Relaxed structures from a DFT study of Fe on W's site beside a vacancy of S in free-standing monolayer 2H-WS2

They can include metastable forms and reference structures, such as a clean host or a free molecule. Learned potentials proposed many of the starting structures, and made any amorphous part.

A slab (FeS71W35, charge -1, net moment 1 μB), relaxed in HSE06:
107
Lattice="18.9535 0 0 -9.4768 16.4142 0 0 0 19" pbc="T T F"
S 3.169 1.846 7.911
S 15.785 1.845 7.911
S -1.591 4.542 7.917
S 1.592 4.542 7.917
S 0 7.297 7.948
S -6.291 12.746 7.939
S 6.291 12.746 7.939
S 9.477 12.77 7.944
S -7.875 15.476 7.901
S -4.718 15.5 7.934
S 4.718 15.5 7.934
S 7.874 15.474 7.899
S 0 1.63 8.043
S 6.321 1.836 7.966
S 9.477 1.833 7.981
S 12.633 1.836 7.966
S 4.746 4.568 7.97
S 7.899 4.566 7.988
S 11.055 4.566 7.987
S 14.209 4.568 7.97
S -3.159 7.286 7.968
S 3.16 7.286 7.968
S 6.319 7.296 7.983
S 9.477 7.296 7.989
S 12.635 7.296 7.983
S -4.733 10.021 7.973
S -1.578 10.028 7.965
S 1.579 10.028 7.965
S 4.733 10.021 7.973
S 7.896 10.028 7.973
S 11.058 10.028 7.973
S -3.147 12.761 7.961
S 0 12.766 7.966
S 3.147 12.761 7.961
S -1.573 15.507 7.965
S 1.573 15.507 7.965
Fe 9.475 16.136 9.329
W -1.529 2.729 9.427
W 1.531 2.729 9.427
W 3.178 0.042 9.458
W 6.315 0.002 9.514
W 9.477 0.003 9.53
W 12.639 0.002 9.513
W 15.776 0.041 9.458
W 4.723 2.743 9.51
W 7.892 2.738 9.538
W 11.062 2.738 9.538
W 14.231 2.742 9.51
W 0 5.449 9.483
W -3.142 5.455 9.518
W 3.143 5.455 9.519
W 6.314 5.475 9.54
W 9.477 5.474 9.548
W 12.64 5.474 9.54
W -4.73 8.201 9.535
W -1.576 8.198 9.517
W 1.577 8.198 9.518
W 4.731 8.201 9.535
W 7.895 8.213 9.541
W 11.059 8.213 9.541
W -6.313 10.945 9.524
W -3.154 10.941 9.525
W 0 10.939 9.523
W 3.154 10.941 9.525
W 6.313 10.945 9.524
W 9.477 10.955 9.518
W -7.858 13.692 9.474
W -4.735 13.679 9.506
W -1.578 13.681 9.523
W 1.578 13.681 9.522
W 4.735 13.678 9.505
W 7.858 13.691 9.474
S -7.972 15.592 10.93
S 7.97 15.591 10.931
S 3.071 1.834 11.032
S 15.884 1.834 11.031
S -1.525 4.492 11.047
S 1.526 4.492 11.047
S 9.477 12.821 11.034
S 4.765 15.517 11.05
S 6.293 1.821 11.079
S 9.477 1.823 11.093
S 12.661 1.821 11.079
S 4.719 4.552 11.082
S 7.891 4.559 11.101
S 11.063 4.559 11.1
S 14.235 4.551 11.082
S -3.141 7.274 11.082
S 0 7.263 11.06
S 3.142 7.274 11.082
S 6.311 7.299 11.098
S 9.477 7.303 11.101
S 12.643 7.299 11.098
S -4.733 10.033 11.085
S -1.576 10.022 11.08
S 1.576 10.022 11.08
S 4.733 10.033 11.085
S 7.9 10.051 11.085
S 11.054 10.051 11.085
S -6.318 12.789 11.068
S -3.162 12.773 11.075
S 0 12.766 11.08
S 3.162 12.772 11.075
S 6.318 12.788 11.068
S -4.765 15.517 11.05
S -1.588 15.506 11.08
S 1.588 15.506 11.08

A slab (FeS71W35, charge -1, net moment 3 μB), relaxed in HSE06:
107
Lattice="18.9535 0 0 -9.4768 16.4142 0 0 0 19" pbc="T T F"
S 3.173 1.838 7.915
S 15.78 1.838 7.917
S -1.597 4.55 7.916
S 1.596 4.549 7.915
S -7.831 15.458 7.891
S -4.704 15.497 7.945
S 4.705 15.497 7.946
S 7.832 15.459 7.892
S -0.001 1.714 7.966
S 6.324 1.837 7.97
S 9.477 1.834 7.986
S 12.629 1.837 7.97
S 4.747 4.569 7.973
S 7.9 4.57 7.992
S 11.053 4.57 7.992
S 14.206 4.569 7.974
S -3.162 7.288 7.974
S 0 7.297 7.954
S 3.161 7.288 7.974
S 6.321 7.301 7.992
S 9.476 7.303 7.998
S 12.632 7.301 7.992
S -4.732 10.021 7.984
S -1.578 10.026 7.974
S 1.578 10.026 7.974
S 4.732 10.021 7.984
S 7.898 10.038 7.987
S 11.055 10.038 7.986
S -6.285 12.744 7.958
S 6.285 12.744 7.958
S -3.143 12.758 7.97
S 0 12.762 7.974
S 3.144 12.758 7.97
S 9.476 12.796 7.971
S -1.568 15.504 7.97
S 1.569 15.504 7.971
W -1.529 2.728 9.419
W 1.529 2.726 9.418
Fe 9.477 16.36 9.398
W 3.183 0.03 9.467
W 6.325 0.003 9.519
W 9.477 0.003 9.535
W 12.628 0.003 9.52
W 15.771 0.03 9.469
W 4.725 2.742 9.513
W 7.893 2.741 9.542
W 11.06 2.741 9.543
W 14.229 2.743 9.514
W 0 5.446 9.485
W -3.146 5.455 9.522
W 3.145 5.455 9.521
W 6.314 5.476 9.546
W 12.639 5.476 9.546
W -4.731 8.2 9.543
W -1.576 8.196 9.525
W 1.576 8.196 9.525
W 4.73 8.2 9.544
W -6.31 10.943 9.537
W -3.151 10.939 9.535
W 0 10.936 9.532
W 3.151 10.939 9.535
W 6.31 10.944 9.538
W 9.477 10.968 9.534
W -7.844 13.704 9.496
W -4.724 13.677 9.517
W -1.575 13.679 9.53
W 1.575 13.679 9.531
W 4.724 13.677 9.518
W 7.844 13.703 9.496
W 9.476 5.478 9.554
W 7.896 8.218 9.551
W 11.057 8.218 9.551
S 3.072 1.83 11.03
S 15.881 1.831 11.031
S -1.528 4.486 11.044
S 1.527 4.484 11.043
S 9.477 12.839 11.047
S -7.894 15.562 11.002
S 7.895 15.563 11.003
S 6.295 1.824 11.083
S 9.477 1.825 11.097
S 12.658 1.824 11.084
S 4.719 4.55 11.086
S 7.891 4.561 11.106
S 11.062 4.561 11.106
S 14.234 4.551 11.087
S -3.141 7.271 11.089
S 0 7.257 11.066
S 3.141 7.271 11.089
S 6.311 7.299 11.106
S 9.477 7.306 11.109
S 12.642 7.3 11.106
S -4.729 10.03 11.096
S -1.575 10.018 11.089
S 1.574 10.017 11.089
S 4.729 10.03 11.096
S 7.901 10.056 11.099
S 11.053 10.056 11.099
S -6.304 12.782 11.08
S -3.154 12.77 11.087
S 0 12.764 11.089
S 3.154 12.77 11.087
S 6.304 12.782 11.081
S -4.746 15.52 11.057
S -1.583 15.505 11.087
S 1.583 15.505 11.088
S 4.746 15.52 11.058

A slab (FeS71W35, charge -1, net moment 5 μB), relaxed in HSE06:
107
Lattice="18.9535 0 0 -9.4768 16.4142 0 0 0 19" pbc="T T F"
S 3.183 1.833 7.927
S 15.771 1.833 7.927
S -1.613 4.597 7.925
S 1.613 4.597 7.925
S -7.803 15.427 7.874
S 7.803 15.427 7.874
S 6.327 1.836 7.981
S 9.477 1.832 7.998
S 12.627 1.836 7.981
S 4.749 4.574 7.991
S 7.9 4.567 8.006
S 11.053 4.567 8.006
S 14.204 4.573 7.991
S -3.166 7.306 7.991
S 0 7.311 7.976
S 3.166 7.306 7.991
S 6.32 7.299 8.007
S 9.477 7.296 8.012
S 12.633 7.299 8.007
S -4.733 10.023 7.998
S -1.578 10.033 7.99
S 1.578 10.033 7.99
S 4.732 10.023 7.998
S 7.895 10.022 8.001
S 11.059 10.022 8.001
S -6.292 12.733 7.97
S 6.292 12.733 7.97
S 9.477 12.747 7.975
S -3.145 12.756 7.984
S 0 12.764 7.989
S 3.145 12.756 7.985
S -4.698 15.488 7.957
S -1.569 15.502 7.984
S 1.568 15.502 7.984
S 4.698 15.488 7.957
S 0 1.734 8.172
W -1.591 2.803 9.435
W 1.591 2.803 9.435
Fe 9.476 16.158 9.386
W 3.184 0.007 9.471
W 6.326 0.002 9.532
W 9.477 0.002 9.549
W 12.627 0.002 9.532
W 15.769 0.007 9.471
W 4.731 2.74 9.527
W 14.223 2.74 9.527
W -3.154 5.481 9.544
W 0 5.466 9.508
W 3.153 5.482 9.544
W -1.58 8.208 9.544
W 1.579 8.208 9.544
W 0 10.942 9.55
W 9.477 10.942 9.549
W -7.872 13.657 9.508
W -4.728 13.672 9.53
W -1.576 13.678 9.546
W 1.576 13.678 9.546
W 4.728 13.672 9.53
W 7.871 13.656 9.508
W 7.895 2.739 9.555
W 11.059 2.739 9.555
W 6.317 5.475 9.561
W 9.477 5.473 9.568
W 12.636 5.475 9.561
W -4.735 8.207 9.561
W 4.734 8.207 9.561
W 7.896 8.208 9.567
W 11.058 8.208 9.567
W -6.307 10.937 9.553
W -3.153 10.94 9.552
W 3.153 10.94 9.552
W 6.307 10.937 9.553
S 3.081 1.826 11.039
S 15.872 1.826 11.039
S -7.889 15.538 11.018
S 7.888 15.538 11.018
S 6.298 1.823 11.097
S 9.477 1.823 11.111
S 12.655 1.823 11.097
S -1.549 4.533 11.074
S 1.549 4.533 11.074
S 4.725 4.551 11.1
S 7.892 4.557 11.12
S 11.061 4.557 11.12
S 14.229 4.551 11.1
S -3.149 7.291 11.111
S 0 7.275 11.086
S 3.148 7.291 11.112
S 6.313 7.296 11.123
S 9.477 7.298 11.126
S 12.641 7.296 11.123
S -4.731 10.033 11.115
S -1.575 10.027 11.108
S 1.575 10.027 11.109
S 4.731 10.033 11.116
S 7.896 10.041 11.115
S 11.057 10.041 11.115
S -6.312 12.773 11.094
S -3.158 12.771 11.103
S 0 12.768 11.106
S 3.158 12.771 11.103
S 6.312 12.773 11.094
S 9.477 12.793 11.073
S -4.749 15.515 11.066
S -1.584 15.505 11.102
S 1.583 15.505 11.102
S 4.748 15.515 11.066

A slab (FeS71W35, charge -2, net moment 4 μB), relaxed in r2SCAN+rVV10:
107
Lattice="19.0199 0 0 -9.5099 16.4717 0 0 0 19" pbc="T T F"
S 0 1.792 7.886
S 3.166 1.835 7.901
S 15.853 1.834 7.901
S -1.601 4.59 7.892
S 1.601 4.59 7.893
S 0 7.341 7.94
S -7.902 15.523 7.887
S -4.739 15.547 7.938
S 4.738 15.546 7.938
S 7.901 15.522 7.887
S 6.338 1.838 7.961
S 9.51 1.835 7.979
S 12.682 1.837 7.961
S 4.759 4.581 7.962
S 7.925 4.579 7.987
S 11.094 4.579 7.987
S 14.261 4.581 7.962
S -3.174 7.324 7.964
S 3.174 7.324 7.964
S 6.34 7.322 7.987
S 9.51 7.321 7.994
S 12.679 7.322 7.986
S -4.754 10.062 7.978
S -1.586 10.071 7.967
S 1.585 10.071 7.967
S 4.753 10.062 7.978
S 7.924 10.062 7.986
S 11.095 10.062 7.986
S -6.332 12.797 7.956
S -3.164 12.805 7.966
S 0 12.811 7.968
S 3.163 12.805 7.966
S 6.331 12.797 7.956
S 9.51 12.802 7.962
S -1.581 15.557 7.966
S 1.58 15.557 7.966
Fe 0 0.091 9.397
W -1.513 2.759 9.391
W 1.512 2.758 9.392
W 3.162 0.01 9.457
W 6.334 0 9.516
W 9.51 0 9.533
W 12.685 0 9.516
W 15.857 0.01 9.457
W 4.727 2.745 9.503
W 7.916 2.743 9.539
W 11.103 2.743 9.539
W 14.293 2.745 9.503
W -3.154 5.482 9.511
W 0 5.484 9.469
W 3.153 5.481 9.511
W 6.33 5.488 9.542
W 12.689 5.488 9.541
W -4.747 8.232 9.541
W -1.582 8.233 9.52
W 1.581 8.233 9.52
W 4.746 8.232 9.541
W -6.332 10.985 9.539
W -3.167 10.98 9.534
W 0 10.981 9.53
W 3.166 10.98 9.534
W 6.332 10.985 9.539
W 9.51 10.988 9.541
W -7.924 13.721 9.503
W -4.754 13.727 9.517
W -1.585 13.726 9.53
W 1.584 13.726 9.53
W 4.754 13.726 9.517
W 7.923 13.721 9.503
W 9.51 5.489 9.552
W 7.921 8.236 9.552
W 11.098 8.236 9.552
S 3.051 1.833 11.011
S 15.968 1.833 11.01
S -1.527 4.509 11.033
S 1.526 4.509 11.034
S -7.974 15.634 10.983
S 7.973 15.634 10.982
S 6.303 1.828 11.082
S 9.51 1.828 11.098
S 12.717 1.828 11.082
S 4.725 4.559 11.082
S 7.914 4.569 11.106
S 11.105 4.569 11.106
S 14.295 4.559 11.081
S -3.15 7.3 11.088
S 0 7.292 11.064
S 3.149 7.3 11.088
S 6.328 7.317 11.107
S 9.51 7.321 11.114
S 12.691 7.317 11.107
S -4.748 10.067 11.101
S -1.581 10.058 11.091
S 1.581 10.058 11.091
S 4.747 10.067 11.102
S 7.921 10.077 11.105
S 11.098 10.076 11.105
S -6.345 12.832 11.085
S -3.174 12.818 11.09
S 0 12.812 11.093
S 3.173 12.818 11.09
S 6.344 12.832 11.085
S 9.51 12.842 11.08
S -4.786 15.575 11.055
S -1.595 15.56 11.088
S 1.595 15.56 11.088
S 4.785 15.575 11.055

A slab (FeS71W35, charge -2, net moment 2 μB), relaxed in r2SCAN+rVV10:
107
Lattice="19.0199 0 0 -9.5099 16.4717 0 0 0 19" pbc="T T F"
S 3.157 1.847 7.906
S 15.87 1.84 7.909
S -1.594 4.59 7.898
S 1.597 4.591 7.897
S 0 7.348 7.936
S -6.331 12.794 7.937
S 6.323 12.788 7.935
S 9.509 12.772 7.936
S -7.943 15.529 7.899
S 4.752 15.55 7.933
S 7.927 15.515 7.891
S -4.758 15.553 7.932
S 0.004 1.703 7.986
S 6.332 1.839 7.965
S 9.51 1.835 7.981
S 12.69 1.838 7.965
S 4.754 4.581 7.966
S 7.924 4.573 7.988
S 11.098 4.573 7.988
S 14.268 4.577 7.966
S -3.171 7.323 7.962
S 3.171 7.324 7.961
S 6.337 7.315 7.982
S 9.51 7.311 7.99
S 12.683 7.314 7.983
S 7.919 10.048 7.974
S 11.099 10.048 7.974
S -4.754 10.06 7.971
S -1.587 10.076 7.961
S 1.584 10.076 7.961
S 4.751 10.059 7.971
S -3.168 12.811 7.961
S -0.002 12.818 7.964
S 3.162 12.809 7.96
S -1.587 15.563 7.966
S 1.584 15.562 7.966
Fe 9.49 16.304 9.324
W -1.495 2.779 9.409
W 1.508 2.78 9.41
W 3.154 0.027 9.456
W 6.32 0 9.516
W 9.509 0.001 9.534
W 12.697 -0.001 9.516
W 15.865 0.013 9.456
W 4.721 2.748 9.508
W 7.915 2.74 9.542
W 11.107 2.739 9.541
W 14.302 2.744 9.507
W -3.148 5.485 9.514
W 0 5.496 9.473
W 3.149 5.488 9.514
W 6.329 5.486 9.542
W 12.693 5.484 9.542
W -4.746 8.232 9.537
W -1.582 8.24 9.516
W 1.581 8.24 9.516
W 4.745 8.232 9.537
W 7.92 8.228 9.545
W 11.1 8.228 9.545
W -6.335 10.986 9.528
W -3.17 10.984 9.527
W -0.002 10.988 9.525
W 3.167 10.983 9.527
W 6.332 10.983 9.528
W 9.509 10.972 9.525
W -4.765 13.729 9.508
W -1.589 13.731 9.526
W 1.585 13.73 9.526
W 4.759 13.725 9.508
W 7.92 13.69 9.477
W 11.092 13.698 9.479
W 9.511 5.483 9.551
S 8.032 15.638 10.927
S -8.048 15.654 10.921
S 3.042 1.84 11.019
S 15.985 1.834 11.015
S -1.52 4.527 11.049
S 1.523 4.53 11.048
S 6.299 1.825 11.084
S 9.511 1.825 11.1
S 12.723 1.824 11.084
S 4.722 4.563 11.084
S 7.914 4.566 11.106
S 11.108 4.566 11.106
S 14.3 4.559 11.084
S -3.149 7.307 11.087
S 0 7.307 11.063
S 3.149 7.308 11.087
S 6.327 7.316 11.104
S 9.51 7.317 11.109
S 12.693 7.315 11.104
S -4.752 10.07 11.093
S -1.584 10.066 11.086
S 1.581 10.066 11.086
S 4.749 10.069 11.093
S 7.92 10.07 11.094
S 11.098 10.07 11.094
S -6.356 12.836 11.076
S -3.182 12.822 11.082
S -0.002 12.817 11.088
S 3.177 12.82 11.082
S 6.349 12.831 11.077
S 9.508 12.822 11.059
S -4.808 15.574 11.053
S -1.603 15.562 11.086
S 1.6 15.561 11.086
S 4.802 15.569 11.053

A slab (FeS71W35, charge -2), relaxed in r2SCAN+rVV10:
107
Lattice="19.0199 0 0 -9.5099 16.4717 0 0 0 19" pbc="T T F"
S 15.891 1.823 7.947
S 3.197 1.866 7.929
S -1.577 4.568 7.942
S 7.843 15.479 7.867
S -4.742 15.556 7.943
S 6.353 1.845 7.989
S 9.522 1.837 8.003
S 12.699 1.836 7.985
S 1.598 4.549 7.962
S 4.767 4.593 7.995
S 7.937 4.581 8.011
S 11.108 4.577 8.012
S 14.278 4.57 7.997
S -3.169 7.314 7.998
S 0 7.327 7.977
S 3.167 7.308 7.995
S 6.345 7.321 8.008
S 9.519 7.32 8.014
S 12.688 7.319 8.011
S 4.74 10.045 7.993
S -4.761 10.069 8.004
S -1.594 10.067 7.993
S 1.575 10.061 7.99
S 7.925 10.058 7.995
S 11.1 10.067 8.003
S -6.351 12.825 7.98
S -3.177 12.813 7.991
S -0.012 12.809 7.989
S 3.145 12.796 7.978
S 6.297 12.767 7.951
S 9.513 12.806 7.961
S 4.725 15.54 7.953
S -7.964 15.589 7.955
S -1.584 15.561 7.988
S 1.575 15.555 7.986
S 0.027 1.575 8.125
Fe 9.36 16.106 9.331
W 6.329 -0.001 9.539
W 3.211 0.069 9.485
W 1.573 2.724 9.476
W 14.309 2.731 9.532
W -1.468 2.762 9.454
W 4.752 2.762 9.537
W -3.14 5.47 9.549
W -0.003 5.479 9.521
W 6.326 10.969 9.546
W 9.507 10.994 9.546
W -4.77 13.745 9.538
W 1.576 13.723 9.547
W 4.738 13.712 9.524
W 7.878 13.717 9.485
W -7.933 13.787 9.513
W 6.347 16.445 9.474
W 3.173 16.468 9.536
W 9.511 0 9.555
W 7.933 2.745 9.564
W 11.118 2.74 9.564
W 3.157 5.476 9.553
W 6.344 5.494 9.568
W 9.521 5.49 9.575
W 12.699 5.486 9.569
W -4.747 8.235 9.567
W -1.581 8.233 9.551
W 1.58 8.23 9.55
W 4.745 8.226 9.563
W 7.928 8.24 9.568
W 11.104 8.241 9.572
W -6.346 11.002 9.559
W -3.174 10.986 9.558
W -0.009 10.979 9.553
W 3.158 10.975 9.551
W -1.592 13.731 9.551
S -8.051 15.75 10.936
S 15.999 1.815 11.036
S 7.96 15.58 10.974
S 6.327 1.829 11.109
S 9.523 1.826 11.122
S 12.728 1.819 11.108
S 3.11 1.851 11.074
S -1.517 4.51 11.097
S 1.537 4.513 11.088
S 14.303 4.547 11.11
S 4.746 4.574 11.117
S 7.929 4.572 11.131
S 11.115 4.567 11.131
S -3.151 7.3 11.118
S 0.001 7.298 11.1
S 3.153 7.301 11.119
S 6.337 7.325 11.128
S 9.516 7.326 11.133
S 12.694 7.319 11.132
S -4.759 10.079 11.122
S -1.59 10.063 11.117
S 1.576 10.06 11.114
S 4.743 10.062 11.116
S 7.924 10.084 11.116
S 11.09 10.09 11.12
S -3.188 12.827 11.108
S -0.009 12.813 11.113
S 3.165 12.811 11.105
S 6.329 12.816 11.088
S -6.375 12.868 11.1
S 9.497 12.862 11.072
S -4.788 15.58 11.093
S -1.598 15.563 11.11
S 1.593 15.555 11.109
S 4.777 15.554 11.069

A slab (FeS71W35, charge -2, net moment 4 μB), relaxed in HSE06:
107
Lattice="18.9535 0 0 -9.4768 16.4142 0 0 0 19" pbc="T T F"
S 0 1.791 7.899
S 3.16 1.829 7.908
S 15.793 1.828 7.909
S -1.6 4.58 7.898
S 1.599 4.58 7.898
S 0 7.319 7.946
S -7.857 15.46 7.887
S -4.715 15.492 7.945
S 4.715 15.492 7.945
S 7.857 15.46 7.888
S 6.318 1.832 7.968
S 9.477 1.83 7.986
S 12.635 1.832 7.969
S 4.744 4.567 7.97
S 7.898 4.564 7.994
S 11.055 4.564 7.994
S 14.21 4.567 7.97
S -3.164 7.3 7.972
S 3.164 7.3 7.972
S 6.319 7.297 7.994
S 9.477 7.296 8.002
S 12.634 7.298 7.994
S -4.737 10.027 7.986
S -1.58 10.037 7.975
S 1.58 10.036 7.975
S 4.736 10.027 7.986
S 7.896 10.026 7.994
S 11.057 10.026 7.994
S 6.308 12.75 7.965
S -6.308 12.75 7.965
S -3.152 12.761 7.974
S 0 12.767 7.977
S 3.152 12.761 7.974
S 9.476 12.756 7.97
S -1.573 15.503 7.973
S 1.573 15.503 7.973
Fe 0.001 0.035 9.399
W -1.512 2.758 9.392
W 1.512 2.757 9.391
W 3.162 0.01 9.459
W 6.316 0.001 9.519
W 9.477 0.001 9.536
W 12.638 0.001 9.519
W 15.792 0.01 9.459
W 4.713 2.738 9.505
W 7.89 2.735 9.542
W 11.064 2.735 9.542
W 14.24 2.738 9.506
W -3.144 5.465 9.515
W 0 5.468 9.471
W 3.144 5.465 9.515
W 6.31 5.47 9.545
W 12.644 5.471 9.545
W -4.731 8.205 9.545
W -1.577 8.206 9.523
W 1.576 8.206 9.523
W 4.73 8.204 9.545
W -6.309 10.945 9.543
W -3.155 10.942 9.538
W 0 10.943 9.534
W 3.155 10.942 9.538
W 6.309 10.945 9.543
W 9.477 10.948 9.544
W -7.894 13.671 9.505
W -4.735 13.679 9.52
W -1.578 13.679 9.533
W 1.578 13.679 9.533
W 4.735 13.679 9.52
W 7.894 13.67 9.506
W 9.477 5.471 9.555
W 7.894 8.207 9.555
W 11.059 8.207 9.555
S 3.045 1.829 11.007
S 15.908 1.829 11.007
S -1.522 4.499 11.032
S 1.521 4.498 11.032
S -7.929 15.571 10.989
S 7.93 15.571 10.989
S 6.283 1.823 11.079
S 9.477 1.823 11.096
S 12.671 1.823 11.079
S 4.71 4.545 11.08
S 14.243 4.545 11.08
S 7.887 4.554 11.105
S 11.066 4.554 11.104
S -3.139 7.277 11.087
S 0 7.267 11.062
S 3.139 7.276 11.087
S 6.307 7.292 11.107
S 9.477 7.296 11.113
S 12.647 7.292 11.106
S -4.731 10.032 11.101
S -1.575 10.024 11.09
S 1.575 10.024 11.09
S 4.73 10.032 11.101
S 7.894 10.041 11.104
S 11.06 10.041 11.104
S -6.321 12.785 11.084
S -3.162 12.773 11.089
S 0 12.768 11.092
S 3.162 12.773 11.089
S 6.321 12.785 11.084
S 9.477 12.795 11.077
S -4.763 15.522 11.054
S -1.588 15.507 11.087
S 1.588 15.507 11.087
S 4.763 15.521 11.054

A slab (FeS71W35, net moment 2 μB), relaxed in HSE06:
107
Lattice="18.9535 0 0 -9.4768 16.4142 0 0 0 19" pbc="T T F"
S -0.001 1.755 7.932
S 3.151 1.832 7.93
S 15.802 1.832 7.932
S -1.598 4.565 7.904
S 1.598 4.566 7.903
S 0 7.31 7.945
S -7.843 15.464 7.89
S -4.707 15.495 7.948
S 4.706 15.495 7.948
S 7.841 15.464 7.89
S 6.318 1.834 7.973
S 9.476 1.832 7.989
S 12.635 1.834 7.974
S 4.746 4.561 7.975
S 7.899 4.563 7.995
S 11.054 4.562 7.995
S 14.207 4.56 7.975
S -3.166 7.29 7.971
S 3.165 7.29 7.971
S 6.321 7.293 7.99
S 9.477 7.293 7.997
S 12.632 7.293 7.99
S -4.736 10.02 7.981
S -1.581 10.031 7.97
S 1.58 10.031 7.97
S 4.735 10.02 7.981
S 7.897 10.026 7.983
S 11.056 10.026 7.982
S -6.292 12.742 7.957
S 6.291 12.742 7.957
S -3.148 12.759 7.97
S 0 12.765 7.974
S 3.147 12.759 7.97
S 9.476 12.774 7.957
S -1.571 15.504 7.975
S 1.57 15.505 7.975
Fe -0.001 -0.002 9.39
W -1.5 2.765 9.417
W 1.498 2.767 9.416
W 3.168 -0.001 9.475
W 6.32 0.004 9.524
W 9.476 0.002 9.539
W 12.632 0.004 9.524
W 15.784 -0.002 9.476
W 4.718 2.736 9.517
W 7.89 2.736 9.547
W 11.063 2.736 9.547
W 14.235 2.736 9.519
W -3.146 5.455 9.52
W 0 5.456 9.473
W 3.145 5.456 9.52
W 6.312 5.47 9.547
W 12.641 5.47 9.547
W -4.734 8.199 9.541
W -1.579 8.2 9.52
W 1.578 8.2 9.52
W 4.734 8.199 9.542
W 11.057 8.21 9.55
W -6.314 10.94 9.535
W -3.155 10.939 9.533
W 0 10.938 9.53
W 3.155 10.939 9.533
W 6.313 10.94 9.535
W 9.477 10.956 9.53
W -7.866 13.691 9.489
W -4.73 13.677 9.518
W -1.577 13.678 9.532
W 1.577 13.678 9.532
W 4.729 13.677 9.518
W 7.865 13.691 9.489
W 9.477 5.471 9.556
W 7.896 8.21 9.55
S 3.042 1.831 11.019
S 15.91 1.83 11.02
S -1.518 4.504 11.046
S 1.518 4.505 11.046
S 9.477 12.819 11.049
S -7.916 15.569 10.992
S 7.914 15.568 10.994
S 6.289 1.822 11.09
S 9.476 1.823 11.102
S 12.664 1.822 11.09
S 4.715 4.546 11.088
S 14.238 4.546 11.089
S 7.889 4.557 11.109
S 11.064 4.557 11.109
S -3.142 7.274 11.086
S -0.001 7.265 11.06
S 3.141 7.274 11.086
S 6.311 7.294 11.106
S 9.477 7.299 11.11
S 12.642 7.294 11.106
S -4.733 10.029 11.095
S -1.576 10.019 11.086
S 1.575 10.019 11.086
S 4.732 10.029 11.095
S 7.9 10.047 11.097
S 11.053 10.047 11.097
S -6.316 12.781 11.076
S -3.159 12.768 11.087
S 0 12.763 11.09
S 3.158 12.768 11.087
S 6.315 12.781 11.076
S -4.748 15.514 11.063
S -1.585 15.503 11.091
S 1.584 15.503 11.091
S 4.746 15.513 11.063

A slab (FeS71W35, charge -1, net moment 3 μB), relaxed in HSE06:
107
Lattice="18.9535 0 0 -9.4768 16.4142 0 0 0 19" pbc="T T F"
S 3.173 1.835 7.914
S 15.78 1.836 7.914
S -1.597 4.548 7.914
S 1.596 4.548 7.914
S -7.832 15.457 7.892
S -4.705 15.496 7.945
S 4.704 15.496 7.945
S 7.832 15.457 7.891
S -0.001 1.712 7.964
S 6.324 1.835 7.969
S 9.477 1.833 7.984
S 12.629 1.835 7.969
S 4.748 4.568 7.972
S 7.9 4.568 7.991
S 11.053 4.568 7.992
S 14.206 4.568 7.973
S -3.162 7.287 7.973
S 0 7.296 7.953
S 3.162 7.287 7.973
S 6.321 7.3 7.991
S 9.477 7.302 7.998
S 12.632 7.3 7.991
S -4.733 10.02 7.984
S -1.578 10.024 7.973
S 1.578 10.024 7.973
S 4.733 10.02 7.983
S 7.899 10.037 7.987
S 11.055 10.037 7.987
S -6.285 12.742 7.959
S 6.285 12.743 7.958
S -3.144 12.757 7.969
S 0 12.761 7.973
S 3.144 12.757 7.969
S 9.477 12.795 7.972
S -1.569 15.502 7.969
S 1.569 15.502 7.969
W -1.529 2.726 9.417
W 1.529 2.725 9.416
Fe 9.477 16.359 9.398
W 3.183 0.029 9.468
W 6.325 0.002 9.519
W 9.477 0.002 9.534
W 12.628 0.002 9.518
W 15.771 0.029 9.468
W 4.724 2.741 9.512
W 7.893 2.74 9.541
W 11.06 2.74 9.541
W 14.229 2.741 9.513
W 0 5.445 9.484
W -3.146 5.454 9.52
W 3.145 5.453 9.52
W 6.315 5.475 9.545
W 12.639 5.475 9.545
W -4.731 8.199 9.543
W -1.576 8.194 9.524
W 1.576 8.194 9.524
W 4.73 8.199 9.543
W -6.31 10.942 9.538
W -3.151 10.937 9.535
W 0 10.935 9.531
W 3.151 10.937 9.534
W 6.31 10.942 9.538
W 9.477 10.967 9.535
W -7.844 13.702 9.497
W -4.724 13.676 9.518
W -1.575 13.677 9.53
W 1.575 13.677 9.529
W 4.724 13.676 9.517
W 7.844 13.703 9.496
W 9.477 5.477 9.553
W 7.896 8.217 9.551
W 11.057 8.217 9.551
S 3.072 1.83 11.029
S 15.881 1.83 11.029
S -1.528 4.484 11.042
S 1.528 4.483 11.041
S 9.477 12.839 11.048
S -7.894 15.561 11.004
S 7.894 15.562 11.003
S 6.295 1.823 11.082
S 9.477 1.824 11.096
S 12.658 1.823 11.083
S 4.719 4.549 11.085
S 14.234 4.549 11.085
S 7.891 4.559 11.105
S 11.062 4.56 11.105
S -3.141 7.27 11.088
S 0 7.256 11.065
S 3.141 7.269 11.088
S 6.311 7.298 11.105
S 9.477 7.304 11.109
S 12.642 7.298 11.105
S -4.729 10.028 11.096
S -1.574 10.016 11.088
S 1.574 10.016 11.088
S 4.729 10.028 11.096
S 7.9 10.054 11.099
S 11.053 10.054 11.099
S -6.304 12.781 11.081
S -3.154 12.768 11.087
S 0 12.762 11.088
S 3.154 12.769 11.086
S 6.304 12.781 11.08
S -4.746 15.519 11.057
S -1.583 15.504 11.087
S 1.583 15.504 11.087
S 4.746 15.519 11.056
